Relaxed point defects in Ca3Si2Te6 (P-31c)

Each is one defect in a periodic cell, named by the atoms that it adds and removes. Nearby atoms may have rearranged, and its site needn't be the most stable one. Unless it was free, the lattice is the bulk crystal's, which may come from another functional.

Ca in place of one Si atom (Ca19Si11Te36, charge +2), loosely relaxed in r2SCAN:
66
Lattice="11.1666 6.447 0 0 12.8941 0 0 0 15.7724" pbc="T T T"
Ca 3.88 10.772 0.016
Ca 11.077 15.145 0.224
Te 10.699 7.968 1.054
Si 7.414 12.62 1.124
Si 3.689 6.561 1.193
Te 2.435 4.464 1.87
Te 6.094 6.361 1.916
Te 9.786 12.784 1.886
Te 6.49 10.466 1.953
Te 9.408 16.929 2.037
Te 2.513 8.64 2.053
Te 5.906 14.534 2.069
Te 3.416 13.177 2.199
Ca 10.985 19.02 3.553
Ca 7.137 4.159 3.996
Ca 0.036 4.531 3.984
Ca 4.104 10.626 3.995
Te 1.123 2.046 5.811
Te 8.777 6.426 5.88
Te 8.692 10.828 5.932
Te 1.245 10.861 5.881
Te 8.621 14.984 5.932
Te 4.802 4.335 5.993
Te 1.307 6.53 5.973
Te 4.98 8.456 6
Te 5.097 12.852 6
Si 3.689 6.445 6.758
Si 11.16 6.449 6.796
Si 7.496 12.894 6.754
Ca 7.486 8.616 7.834
Ca 3.678 14.984 7.82
Ca 7.38 4.274 7.949
Ca 11.127 15.078 7.859
Ca 3.786 10.709 7.986
Ca 11.144 10.825 7.988
Si 3.698 6.465 9.11
Si 7.504 12.912 9.108
Si 0.001 0.032 9.153
Te 2.516 4.361 9.823
Te 6.113 6.457 9.819
Te 9.961 8.559 9.83
Te 6.298 10.828 9.83
Te 6.23 14.966 9.802
Te 9.931 17.303 9.82
Te 2.493 8.549 9.852
Te 2.406 12.853 9.851
Te 9.875 12.979 9.926
Ca 3.789 15.062 11.743
Ca 7.373 8.608 11.792
Ca 0.021 8.822 11.921
Te 1.109 2.271 13.423
Te 8.756 6.378 13.593
Te 8.608 10.789 13.744
Te 4.809 4.455 13.785
Te 4.992 12.924 13.783
Te 1.295 6.716 13.861
Te 4.967 8.583 13.86
Te 8.613 14.93 13.873
Te 1.116 11.092 14.254
Si 11.048 6.821 14.528
Si 7.386 12.839 14.538
Si 3.688 6.567 14.601
Ca 0.016 4.418 15.506
Ca 3.449 2.256 15.594
Ca 7.35 4.341 15.564
Ca 7.622 8.403 15.735

Ca in place of one Si atom (Ca19Si11Te36, charge +4), loosely relaxed in r2SCAN:
66
Lattice="11.1666 6.447 0 0 12.8941 0 0 0 15.7724" pbc="T T T"
Te 0.804 11.792 0.481
Si 3.805 6.504 1.065
Si 7.203 13.017 1.072
Te 10.106 8.641 1.589
Te 2.454 4.514 1.799
Te 2.602 8.6 1.801
Te 6.175 6.431 1.939
Te 6.476 10.787 1.923
Te 2.938 13.058 1.894
Te 5.839 14.915 1.99
Te 9.541 13.289 2.111
Te 9.68 16.125 2.134
Ca 0.14 12.832 3.54
Ca 0.085 4.402 3.92
Ca 3.983 10.602 3.903
Ca 7.181 17.016 3.988
Te 8.847 6.369 5.724
Te 1.21 1.966 5.79
Te 1.331 6.434 5.844
Te 8.674 10.742 5.772
Te 1.235 10.769 5.773
Te 5.035 12.802 5.844
Te 4.832 4.263 5.916
Te 4.971 8.406 5.863
Te 8.571 14.913 5.901
Si 3.715 6.381 6.644
Si 7.432 12.784 6.603
Si 0.024 12.795 6.737
Ca 7.476 8.539 7.722
Ca 11.128 14.971 7.7
Ca 0.007 4.233 7.821
Ca 3.749 14.92 7.782
Ca 3.775 10.645 7.886
Ca 7.392 17.115 7.904
Si 3.717 6.405 9
Si 7.415 12.773 8.962
Si 0.033 12.816 9.098
Te 2.51 4.311 9.713
Te 6.126 6.413 9.744
Te 2.472 8.469 9.726
Te 9.989 8.458 9.74
Te 9.821 12.749 9.668
Te 6.264 10.702 9.772
Te 2.428 12.793 9.823
Te 6.277 14.867 9.755
Te 9.958 17.191 9.771
Ca 11.059 14.789 11.533
Ca 3.784 2.198 11.647
Ca 7.501 8.512 11.744
Te 5.052 4.477 13.632
Te 1.092 2.349 13.696
Te 1.431 6.588 13.664
Te 4.948 8.617 13.681
Te 4.981 12.991 13.698
Te 8.668 15.026 13.729
Te 8.594 10.89 13.783
Te 8.979 6.401 13.977
Si 3.835 6.514 14.467
Si 7.382 12.975 14.477
Si 10.888 7.411 15.216
Ca 11.165 11.042 15.545
Ca 3.656 2.392 15.556
Ca 0.119 8.555 15.625
Ca 7.404 8.562 15.717
Ca 4.006 10.785 15.681
Ca 7.375 17.107 15.718

Ca in place of one Si atom (Ca19Si11Te36, charge -2), loosely relaxed in r2SCAN:
66
Lattice="11.1666 6.447 0 0 12.8941 0 0 0 15.7724" pbc="T T T"
Ca 3.613 2.112 0.073
Ca 7.565 8.51 0.085
Ca 0.013 8.706 0.072
Si 7.446 12.889 1.083
Si 3.727 6.46 1.206
Te 6.314 10.781 1.83
Te 9.835 12.967 1.844
Te 6.182 14.919 1.847
Te 9.983 8.789 1.939
Te 2.64 12.79 1.946
Te 9.743 17.143 1.912
Te 2.487 4.407 1.958
Te 6.128 6.388 1.96
Te 2.555 8.55 1.978
Ca 0.006 12.886 3.356
Ca 3.918 10.795 3.793
Ca 11.043 10.883 3.798
Ca 7.4 16.996 3.794
Te 1.123 2.094 5.919
Te 4.951 4.374 5.925
Te 1.317 6.421 5.925
Te 8.796 6.373 5.903
Te 4.902 8.538 5.932
Te 8.646 10.832 5.944
Te 1.253 10.873 5.907
Te 5.065 12.883 5.95
Te 8.626 14.956 5.961
Si 3.722 6.44 6.66
Si 0.001 12.891 6.782
Si 7.445 12.885 6.755
Ca 3.713 2.156 7.782
Ca 0.02 8.601 7.783
Ca 7.45 8.581 7.782
Ca 3.775 10.759 7.962
Ca 11.12 10.786 7.962
Ca 7.424 17.138 7.964
Si 3.723 6.454 9.015
Si 0.001 0.005 9.13
Si 7.445 12.902 9.109
Te 2.531 4.371 9.771
Te 6.12 6.457 9.781
Te 2.516 8.523 9.782
Te 9.924 8.517 9.816
Te 6.317 10.769 9.832
Te 2.41 12.933 9.816
Te 9.853 12.98 9.836
Te 6.16 14.942 9.837
Te 9.998 17.234 9.802
Ca 3.591 2.201 11.937
Ca 7.461 8.459 11.946
Ca 0.091 8.68 11.938
Te 8.636 10.789 13.747
Te 1.203 2.059 13.849
Te 4.887 4.37 13.819
Te 8.781 6.443 13.835
Te 1.331 6.487 13.833
Te 1.166 10.816 13.839
Te 5.03 12.923 13.759
Te 8.66 14.948 13.759
Te 4.954 8.507 13.858
Si 7.438 12.874 14.495
Si 3.722 6.453 14.611
Si 11.157 19.331 15.155
Ca 0.006 4.288 15.648
Ca 7.443 4.297 15.637
Ca 3.689 10.763 15.653

Ca in place of one Si atom (Ca19Si11Te36, charge +3, atomic moments summing to 0.6 μB), loosely relaxed in r2SCAN:
66
Lattice="11.1666 6.447 0 0 12.8941 0 0 0 15.7724" pbc="T T T"
Te 0.907 11.748 0.069
Ca 11.113 14.947 0.18
Si 3.768 6.504 1.079
Si 7.425 12.889 1.107
Te 10.157 8.5 1.482
Te 2.49 4.467 1.824
Te 2.599 8.604 1.847
Te 6.143 6.442 1.889
Te 6.396 10.741 1.901
Te 2.67 12.897 1.877
Te 9.794 12.865 1.937
Te 6.125 14.893 1.904
Te 9.714 16.928 2.061
Ca 0.014 12.738 3.528
Ca 7.183 4.193 3.939
Ca 0.015 4.399 3.852
Ca 3.965 10.572 3.913
Te 1.149 1.965 5.794
Te 1.311 6.418 5.85
Te 8.82 6.361 5.84
Te 1.234 10.798 5.833
Te 8.663 10.766 5.817
Te 4.846 4.285 5.939
Te 4.938 8.415 5.911
Te 5.026 12.792 5.854
Te 8.571 14.938 5.851
Si 7.433 12.822 6.604
Si 3.684 6.379 6.667
Si 0.009 12.809 6.788
Ca 7.472 8.561 7.736
Ca 11.112 14.985 7.702
Ca 11.165 10.705 7.839
Ca 3.714 14.928 7.77
Ca 3.744 10.655 7.914
Ca 7.395 17.128 7.909
Si 3.701 6.404 9.021
Si 7.416 12.809 8.964
Si 0.023 12.841 9.138
Te 2.514 4.3 9.744
Te 2.445 8.462 9.746
Te 9.814 12.803 9.699
Te 6.246 14.888 9.746
Te 6.114 6.437 9.757
Te 9.983 8.491 9.767
Te 6.261 10.733 9.768
Te 9.949 17.211 9.802
Te 2.421 12.806 9.854
Ca 11.052 14.849 11.61
Ca 7.497 8.552 11.72
Ca 3.789 15.065 11.689
Te 4.971 8.558 13.646
Te 1.22 2.35 13.702
Te 4.96 4.458 13.653
Te 8.615 10.823 13.711
Te 5.046 12.972 13.736
Te 8.961 6.427 13.817
Te 1.364 6.725 13.786
Te 8.7 14.998 13.783
Si 3.78 6.516 14.484
Si 7.454 12.899 14.512
Si 10.855 7.422 15.06
Ca 0.008 4.555 15.541
Ca 4.029 10.71 15.636
Ca 3.763 2.311 15.676
Ca 7.383 4.27 15.682
Ca 7.417 8.564 15.7

Ca in place of one Si atom (Ca19Si11Te36, charge +1, atomic moments summing to 0.6 μB), loosely relaxed in r2SCAN:
66
Lattice="11.1666 6.447 0 0 12.8941 0 0 0 15.7724" pbc="T T T"
Ca 3.787 10.736 0.01
Ca 11.098 15.111 0.198
Te 10.409 7.993 1.069
Si 7.41 12.796 1.128
Si 3.673 6.483 1.205
Te 2.425 4.381 1.891
Te 6.08 6.37 1.94
Te 6.429 10.63 1.929
Te 9.81 12.797 1.878
Te 6.105 14.816 1.919
Te 2.509 8.552 2.041
Te 9.598 17.055 1.996
Te 2.858 12.844 2.103
Ca 0.107 12.679 3.526
Ca 4.012 10.672 3.932
Ca 7.26 17.02 3.921
Ca 0.029 4.527 3.965
Te 1.145 2.075 5.854
Te 8.816 6.434 5.859
Te 8.711 10.836 5.941
Te 8.672 14.98 5.932
Te 4.881 4.366 5.952
Te 1.333 6.509 5.973
Te 4.968 8.501 5.984
Te 1.259 10.865 5.959
Te 5.114 12.873 5.953
Si 3.73 6.453 6.732
Si 7.503 12.905 6.736
Si 0 0.016 6.813
Ca 7.495 8.61 7.815
Ca 3.734 15.019 7.794
Ca 0.001 8.621 7.865
Ca 7.427 17.178 7.927
Ca 3.801 10.741 7.982
Ca 11.161 10.824 8.002
Si 3.729 6.465 9.087
Si 7.517 12.925 9.094
Si 0.01 0.054 9.166
Te 2.559 4.358 9.812
Te 6.14 6.459 9.811
Te 2.524 8.543 9.849
Te 6.32 10.834 9.82
Te 2.424 12.9 9.838
Te 6.244 14.975 9.804
Te 9.968 17.303 9.826
Te 9.958 8.571 9.86
Te 9.888 12.987 9.92
Ca 7.355 8.608 11.819
Ca 3.788 15.053 11.795
Ca 0.036 8.816 11.938
Te 1.145 2.215 13.557
Te 8.675 6.384 13.631
Te 4.796 4.385 13.833
Te 1.273 6.645 13.847
Te 4.879 8.543 13.833
Te 8.588 10.784 13.756
Te 4.995 12.883 13.784
Te 8.626 14.939 13.841
Te 1.041 11.079 14.222
Si 7.396 12.853 14.539
Si 3.661 6.494 14.612
Si 10.961 6.81 14.588
Ca 11.158 10.822 15.533
Ca 7.338 4.257 15.656
Ca 7.466 8.457 15.735
Ca 3.548 2.108 15.757

Ca in place of one Si atom (Ca19Si11Te36, charge -1, atomic moments summing to 0.5 μB), loosely relaxed in r2SCAN:
66
Lattice="11.1666 6.447 0 0 12.8941 0 0 0 15.7724" pbc="T T T"
Ca 7.584 8.535 0.114
Ca 3.591 14.958 0.106
Ca 11.152 15.195 0.109
Si 7.448 12.899 1.13
Si 3.728 6.461 1.205
Te 2.493 4.4 1.947
Te 10.047 8.739 1.897
Te 6.346 10.775 1.88
Te 2.596 12.739 1.94
Te 9.839 12.99 1.879
Te 6.155 14.913 1.875
Te 6.126 6.406 1.96
Te 2.554 8.547 1.968
Te 9.727 17.165 1.953
Ca 0.006 12.877 3.417
Ca 3.915 10.781 3.818
Ca 11.043 10.858 3.805
Ca 7.376 17 3.824
Te 1.135 2.074 5.931
Te 4.934 4.368 5.944
Te 1.315 6.422 5.932
Te 8.794 6.385 5.918
Te 4.908 8.532 5.949
Te 1.237 10.86 5.923
Te 8.651 10.827 5.964
Te 5.061 12.872 5.969
Te 8.62 14.957 5.977
Si 3.716 6.44 6.682
Si 7.444 12.881 6.755
Si 11.164 19.33 6.805
Ca 0.009 8.593 7.8
Ca 7.451 8.587 7.802
Ca 3.719 15.039 7.804
Ca 3.755 10.747 7.963
Ca 11.144 10.774 7.961
Ca 7.423 17.16 7.961
Si 3.723 6.458 9.037
Si 0.002 0.007 9.144
Si 7.449 12.897 9.105
Te 2.543 4.363 9.794
Te 6.123 6.473 9.802
Te 2.501 8.522 9.805
Te 9.944 8.528 9.837
Te 6.288 10.785 9.834
Te 2.41 12.912 9.84
Te 9.854 12.944 9.845
Te 6.199 14.954 9.839
Te 9.98 17.245 9.822
Ca 3.703 2.164 11.877
Ca 0.014 8.626 11.884
Ca 7.441 8.573 11.883
Te 1.172 2.115 13.732
Te 4.862 4.334 13.848
Te 8.76 6.421 13.752
Te 1.32 6.53 13.85
Te 1.229 10.839 13.753
Te 8.628 10.812 13.759
Te 5.044 12.91 13.768
Te 8.649 14.963 13.772
Te 4.985 8.493 13.86
Si 7.44 12.89 14.541
Si 0 0.022 14.554
Si 3.722 6.446 14.611
Ca 3.757 10.755 15.708
Ca 11.145 10.783 15.691
Ca 7.431 17.163 15.704

Ca in place of one Te atom (Ca19Si12Te35, charge +2), relaxed in r2SCAN:
66
Lattice="11.1666 6.447 0 0 12.8941 0 0 0 15.7724" pbc="T T T"
Ca 7.375 8.571 0.021
Ca 3.778 15.022 0.153
Si 3.603 6.416 1.148
Si 0.046 12.879 1.184
Si 7.925 12.889 1.156
Te 6.38 10.879 1.844
Te 2.301 4.4 1.866
Te 5.985 6.43 1.92
Te 9.9 8.461 1.947
Te 2.42 8.564 1.895
Te 6.448 14.909 1.86
Te 9.868 17.246 1.918
Te 2.412 12.851 2.003
Ca 3.985 10.762 3.845
Ca 7.207 4.268 3.858
Ca 0.07 3.984 3.999
Ca 0.021 8.713 3.99
Te 8.731 6.356 5.826
Te 8.679 10.777 5.832
Te 4.8 4.328 5.894
Te 1.234 6.38 5.892
Te 4.885 8.497 5.876
Te 1.296 10.793 5.944
Te 5.087 12.885 5.904
Te 8.615 14.979 5.901
Te 1.215 1.952 5.976
Si 3.686 6.443 6.656
Si 7.476 12.811 6.668
Si 11.08 19.265 6.689
Ca 7.448 8.546 7.727
Ca 3.731 14.982 7.841
Ca 7.364 4.309 7.922
Ca 11.152 15.016 7.923
Ca 3.791 10.713 7.968
Ca 11.12 10.651 7.977
Si 3.653 6.441 9.028
Si 7.485 12.879 9.039
Si 11.127 19.263 9.056
Te 6.059 6.468 9.747
Te 2.513 4.337 9.79
Te 9.901 8.433 9.786
Te 2.502 8.522 9.837
Te 6.324 10.771 9.753
Te 2.36 12.838 9.807
Te 9.866 12.845 9.832
Te 6.25 14.933 9.794
Te 9.888 17.22 9.823
Ca 7.391 8.533 11.807
Ca 3.708 14.993 11.823
Ca 11.122 15.036 11.806
Te 8.551 10.766 13.719
Te 8.596 14.978 13.706
Te 4.784 4.353 13.821
Te 1.185 6.425 13.821
Te 8.766 6.43 13.83
Te 4.842 8.48 13.807
Te 1.213 10.78 13.793
Te 5.052 12.96 13.84
Te 1.25 1.99 13.876
Si 3.596 6.436 14.557
Si 7.462 12.883 14.61
Si 11.161 19.279 14.583
Ca 7.342 4.272 15.604
Ca 11.033 10.623 15.565
Ca 3.773 10.806 15.654
Ca 11.046 15.072 15.66

Ca in place of one Te atom (Ca19Si12Te35, charge +4), loosely relaxed in r2SCAN:
66
Lattice="11.1666 6.447 0 0 12.8941 0 0 0 15.7724" pbc="T T T"
Ca 3.611 2.212 0.098
Si 6.582 12.923 0.631
Si 0.028 12.839 1.122
Si 3.63 6.413 1.173
Te 2.307 4.42 1.918
Te 6.015 6.452 1.945
Te 9.933 8.443 1.897
Te 2.418 8.538 1.929
Te 6.279 10.814 1.871
Te 2.396 12.829 1.927
Te 6.159 14.977 1.907
Te 9.866 17.207 1.911
Ca 7.299 4.389 3.97
Ca 3.839 10.814 3.953
Ca 0.11 3.904 4.072
Ca 0.071 8.733 4.07
Te 8.683 10.771 5.836
Te 4.843 4.337 5.892
Te 1.258 6.369 5.895
Te 8.772 6.413 5.878
Te 4.903 8.521 5.872
Te 5.113 12.919 5.914
Te 8.636 14.981 5.896
Te 1.284 1.932 6.027
Te 1.302 10.805 6.017
Si 3.715 6.454 6.647
Si 7.497 12.811 6.684
Si 11.112 19.29 6.765
Ca 7.446 8.567 7.778
Ca 7.41 4.304 7.95
Ca 3.785 15.012 7.874
Ca 0.014 8.545 7.952
Ca 11.132 10.641 7.987
Ca 3.832 10.741 7.994
Si 3.682 6.45 9.019
Si 7.512 12.884 9.064
Si 11.156 19.27 9.128
Te 2.508 4.373 9.792
Te 6.079 6.427 9.759
Te 9.929 8.446 9.837
Te 2.564 8.539 9.84
Te 6.328 10.803 9.823
Te 2.403 12.853 9.844
Te 9.89 12.821 9.86
Te 6.299 14.937 9.858
Te 9.921 17.212 9.862
Ca 3.689 2.175 11.748
Ca 7.383 8.468 11.744
Ca 0.046 8.553 11.745
Te 8.7 10.711 13.699
Te 1.294 10.817 13.664
Te 8.661 15.029 13.726
Te 1.225 1.944 13.756
Te 4.795 4.349 13.813
Te 8.752 6.366 13.793
Te 4.865 8.47 13.796
Te 1.206 6.427 13.859
Te 5.138 12.902 13.993
Si 7.687 12.852 14.382
Si 11.154 19.236 14.519
Si 3.621 6.433 14.577
Ca 0.025 4.08 15.542
Ca 7.305 4.298 15.645
Ca 0.046 8.763 15.592
Ca 3.701 10.675 15.681
Ca 7.407 8.513 15.754

Ca in place of one Te atom (Ca19Si12Te35, charge +3, atomic moments summing to 0.4 μB), loosely relaxed in r2SCAN:
66
Lattice="11.1666 6.447 0 0 12.8941 0 0 0 15.7724" pbc="T T T"
Ca 7.389 8.541 0.009
Ca 3.704 15.013 0.05
Si 0.047 12.866 1.138
Si 7.39 12.906 1.087
Si 3.619 6.413 1.153
Te 2.322 4.386 1.849
Te 5.996 6.446 1.942
Te 9.925 8.455 1.913
Te 2.431 8.561 1.897
Te 6.299 10.801 1.908
Te 6.253 14.964 1.944
Te 9.871 17.243 1.919
Te 2.41 12.847 1.962
Ca 7.254 4.34 3.925
Ca 3.872 10.795 3.928
Ca 0.139 3.925 4.031
Ca 0.066 8.737 4.036
Te 8.696 10.765 5.82
Te 4.819 4.334 5.899
Te 1.255 6.375 5.897
Te 8.76 6.4 5.851
Te 4.9 8.512 5.879
Te 5.106 12.894 5.923
Te 8.633 14.981 5.898
Te 1.268 1.93 6.016
Te 1.302 10.797 6.007
Si 3.707 6.453 6.66
Si 7.502 12.802 6.662
Si 11.098 19.28 6.741
Ca 7.45 8.56 7.757
Ca 7.389 4.319 7.926
Ca 3.771 14.99 7.864
Ca 11.165 14.995 7.948
Ca 11.133 10.639 7.976
Ca 3.814 10.716 8
Si 3.668 6.448 9.031
Si 7.512 12.873 9.037
Si 11.146 19.268 9.104
Te 2.513 4.352 9.786
Te 6.071 6.451 9.761
Te 9.919 8.443 9.815
Te 6.335 10.785 9.78
Te 2.384 12.84 9.833
Te 9.886 12.815 9.846
Te 6.3 14.936 9.801
Te 9.897 17.218 9.84
Te 2.524 8.524 9.856
Ca 7.395 8.521 11.788
Ca 3.733 15.041 11.758
Ca 11.122 15.009 11.777
Te 1.241 10.797 13.699
Te 5.014 12.916 13.741
Te 1.23 1.952 13.756
Te 4.795 4.359 13.812
Te 1.202 6.44 13.831
Te 8.751 6.4 13.814
Te 4.856 8.487 13.8
Te 8.56 10.776 13.762
Te 8.593 14.976 13.769
Si 7.405 12.881 14.503
Si 11.155 19.257 14.534
Si 3.616 6.444 14.561
Ca 11.132 10.548 15.497
Ca 7.314 4.287 15.642
Ca 3.747 10.786 15.633
Ca 11.144 15.167 15.612

Ca in place of one Te atom (Ca19Si12Te35, charge +1, atomic moments summing to 0.4 μB), loosely relaxed in r2SCAN:
66
Lattice="11.1666 6.447 0 0 12.8941 0 0 0 15.7724" pbc="T T T"
Ca 7.384 8.582 0.042
Ca 3.754 15.016 0.11
Si 3.615 6.408 1.174
Si 0.028 12.889 1.235
Si 7.887 12.893 1.173
Te 6.345 10.872 1.84
Te 2.322 4.365 1.86
Te 6.008 6.429 1.929
Te 9.896 8.542 1.939
Te 2.427 8.585 1.884
Te 6.382 14.903 1.853
Te 2.44 12.878 1.984
Te 9.86 17.164 1.957
Ca 7.25 4.239 3.84
Ca 3.935 10.778 3.83
Ca 0.074 4.01 3.978
Ca 0.03 8.695 3.972
Te 8.731 6.358 5.834
Te 8.67 10.761 5.837
Te 4.837 4.316 5.89
Te 1.23 6.378 5.892
Te 4.894 8.511 5.871
Te 5.078 12.882 5.906
Te 8.616 14.963 5.897
Te 1.212 1.974 5.971
Te 1.292 10.776 5.953
Si 3.702 6.438 6.631
Si 7.47 12.799 6.666
Si 11.089 19.271 6.679
Ca 7.445 8.54 7.735
Ca 3.73 14.991 7.825
Ca 7.378 4.302 7.91
Ca 11.152 15.011 7.905
Ca 3.789 10.71 7.958
Ca 11.121 10.653 7.959
Si 3.664 6.438 9.007
Si 7.479 12.87 9.038
Si 11.132 19.271 9.048
Te 2.512 4.339 9.779
Te 6.065 6.456 9.754
Te 9.905 8.441 9.791
Te 2.5 8.513 9.825
Te 6.317 10.765 9.769
Te 2.367 12.845 9.8
Te 9.865 12.846 9.826
Te 6.25 14.933 9.791
Te 9.9 17.219 9.817
Ca 7.397 8.524 11.826
Ca 3.71 15.005 11.819
Ca 11.123 15.032 11.818
Te 8.554 10.77 13.723
Te 8.593 14.973 13.718
Te 1.232 2.001 13.821
Te 4.808 4.363 13.815
Te 1.194 6.437 13.843
Te 8.766 6.433 13.849
Te 4.85 8.486 13.821
Te 1.194 10.789 13.795
Te 5.045 12.945 13.802
Si 3.612 6.436 14.579
Si 7.444 12.879 14.619
Si 11.165 19.299 14.622
Ca 7.354 4.265 15.64
Ca 11.046 10.615 15.574
Ca 3.757 10.821 15.658
Ca 11.039 15.082 15.69

Ca in place of one Te atom (Ca19Si12Te35, charge -1, atomic moments summing to 0.4 μB), loosely relaxed in r2SCAN:
66
Lattice="11.1666 6.447 0 0 12.8941 0 0 0 15.7724" pbc="T T T"
Ca 7.436 8.562 0.015
Ca 3.795 14.99 0.165
Si 3.656 6.442 1.133
Si 7.801 12.803 1.227
Si 0.063 12.805 1.312
Te 9.947 8.568 1.814
Te 2.424 4.373 1.863
Te 6.057 6.425 1.891
Te 2.473 8.537 1.875
Te 6.298 10.794 1.851
Te 2.519 12.815 1.98
Te 6.399 14.873 2.01
Te 9.84 16.997 1.981
Ca 9.49 14.12 3.388
Ca 11.122 10.409 3.902
Ca 3.876 10.633 3.937
Ca 7.19 4.397 3.991
Te 0.609 6.547 5.089
Te 1.287 2.041 5.903
Te 8.782 6.43 5.927
Te 1.269 10.83 5.869
Te 8.528 10.757 5.873
Te 4.996 12.874 5.931
Te 4.872 4.467 6.063
Te 4.808 8.491 6.051
Te 8.399 15.085 6.133
Si 7.365 12.813 6.722
Si 0.037 12.874 6.659
Si 3.399 6.467 6.882
Ca 0.17 8.461 7.58
Ca 0.175 4.479 7.683
Ca 3.776 2.183 7.834
Ca 7.387 8.549 7.844
Ca 3.721 10.726 7.985
Ca 7.356 4.435 8.07
Si 0.039 0.029 9.015
Si 7.466 12.869 9.076
Si 3.862 6.464 9.168
Te 10.035 8.604 9.671
Te 9.912 12.896 9.694
Te 10.064 17.219 9.672
Te 2.423 12.925 9.817
Te 2.563 4.366 9.863
Te 2.51 8.523 9.872
Te 6.289 10.8 9.873
Te 6.281 14.946 9.859
Te 6.24 6.47 10.111
Ca 11.16 15.04 11.717
Ca 7.634 8.608 11.821
Ca 3.736 15.04 11.812
Te 1.272 10.806 13.706
Te 1.284 6.453 13.802
Te 4.948 8.48 13.773
Te 8.664 10.808 13.791
Te 8.678 14.955 13.771
Te 1.304 1.946 13.856
Te 4.878 4.318 13.856
Te 8.841 6.408 13.851
Te 5.109 12.943 13.853
Si 3.704 6.434 14.549
Si 0.06 12.802 14.682
Si 7.501 12.889 14.653
Ca 0.047 4.162 15.561
Ca 0.052 8.71 15.651
Ca 3.776 10.75 15.657
Ca 7.433 17.128 15.705

Si in place of one Ca atom (Ca17Si13Te36, charge +2), relaxed in r2SCAN:
66
Lattice="11.1666 6.447 0 0 12.8941 0 0 0 15.7724" pbc="T T T"
Ca 7.317 8.508 0.073
Ca 0 8.747 0.065
Ca 3.871 14.961 0.071
Si 0.057 0.113 1.132
Si 3.605 6.445 1.132
Si 7.521 12.79 1.128
Te 2.198 4.356 1.646
Te 10.035 12.596 1.638
Te 10.117 8.815 1.66
Te 5.979 6.279 1.939
Te 2.501 8.542 1.947
Te 6.239 10.792 1.925
Te 2.431 12.894 1.934
Te 6.477 14.916 1.945
Te 9.899 17.48 1.934
Ca 7.448 4.301 4.034
Ca 3.73 10.742 4.01
Ca 0.004 4.29 4.072
Te 4.92 4.373 5.947
Te 1.328 6.436 5.946
Te 8.776 6.454 5.94
Te 8.642 14.962 5.949
Te 1.193 2.076 5.963
Te 4.9 8.532 5.977
Te 1.22 10.828 5.962
Te 8.65 10.824 5.95
Te 5.046 12.876 5.96
Si 3.721 6.443 6.733
Si 0.002 12.889 6.73
Si 7.441 12.889 6.728
Ca 0.007 8.596 7.826
Ca 7.446 8.597 7.832
Ca 3.732 15.041 7.833
Ca 7.443 4.304 7.969
Ca 3.716 10.75 8.014
Ca 11.163 10.747 7.995
Si 3.721 6.447 9.1
Si 11.163 6.462 9.098
Si 7.454 12.905 9.095
Te 9.973 17.267 9.839
Te 2.537 4.361 9.86
Te 6.122 6.45 9.858
Te 2.5 8.506 9.885
Te 9.949 8.526 9.868
Te 6.276 10.819 9.877
Te 2.387 12.924 9.892
Te 9.848 12.912 9.866
Te 6.251 14.98 9.853
Ca 7.428 8.566 11.792
Ca 3.768 15.055 11.782
Ca 11.133 15.075 11.79
Te 1.226 10.966 13.75
Te 4.91 4.32 13.813
Te 8.734 6.478 13.81
Te 4.763 8.465 13.762
Te 5.176 12.782 13.753
Te 8.682 14.979 13.822
Te 1.157 6.249 13.948
Te 8.903 10.765 13.948
Te 1.118 2.305 13.953
Si 3.638 6.354 14.562
Si 11.126 6.548 14.562
Si 7.561 12.859 14.558
Si 0.01 4.281 15.659
Ca 7.441 4.3 15.67
Ca 3.716 10.743 15.684

Si in place of one Ca atom (Ca17Si13Te36, charge -2), loosely relaxed in r2SCAN:
66
Lattice="11.1666 6.447 0 0 12.8941 0 0 0 15.7724" pbc="T T T"
Ca 3.651 2.151 0.142
Ca 0.056 8.591 0.109
Ca 0.003 4.291 0.18
Ca 7.578 8.542 0.186
Si 3.753 6.378 1.208
Si 7.414 12.933 1.202
Si 11.1 19.292 1.161
Te 2.623 8.527 1.928
Te 6.234 10.836 1.917
Te 2.374 12.756 1.885
Te 9.917 17.197 1.941
Te 2.521 4.392 2.035
Te 6.164 6.387 1.953
Te 6.193 14.986 1.974
Te 10.1 8.494 2.108
Te 9.767 12.992 2.105
Ca 7.401 4.281 3.997
Ca 3.77 10.746 3.95
Si 10.443 11.177 4.126
Te 1.055 6.201 5.557
Te 1.118 2.072 5.843
Te 8.43 10.816 5.804
Te 1.26 10.799 5.92
Te 4.975 12.968 5.923
Te 5.006 4.53 6.03
Te 8.786 6.365 5.979
Te 5.003 8.674 5.977
Te 8.584 14.995 5.989
Si 3.605 6.615 6.685
Si 0.051 12.885 6.68
Si 7.356 12.938 6.713
Ca 0.131 8.432 7.636
Ca 3.657 2.266 7.72
Ca 11.13 10.727 7.763
Ca 7.425 8.504 7.851
Ca 7.439 4.301 8.039
Ca 3.746 10.781 7.97
Si 3.85 6.519 9.037
Si 0.024 12.867 9.035
Si 7.412 12.917 9.071
Te 9.845 12.895 9.746
Te 2.534 4.449 9.755
Te 2.535 8.538 9.85
Te 9.975 8.51 9.778
Te 6.304 10.791 9.843
Te 2.416 12.974 9.808
Te 10.084 17.164 9.751
Te 6.159 14.955 9.856
Te 6.21 6.442 10.028
Ca 3.61 2.225 11.814
Ca 0.036 8.521 11.794
Ca 7.527 8.611 11.87
Te 4.884 4.311 13.846
Te 8.77 6.422 13.821
Te 1.213 10.75 13.758
Te 5.046 12.965 13.824
Te 1.164 2.061 13.897
Te 1.327 6.426 13.911
Te 5.032 8.464 13.884
Te 8.67 10.8 13.926
Te 8.713 14.925 13.853
Si 3.752 6.418 14.627
Si 0.006 12.814 14.587
Si 7.439 12.89 14.615
Ca 3.756 10.724 15.649
Ca 7.435 17.148 15.702
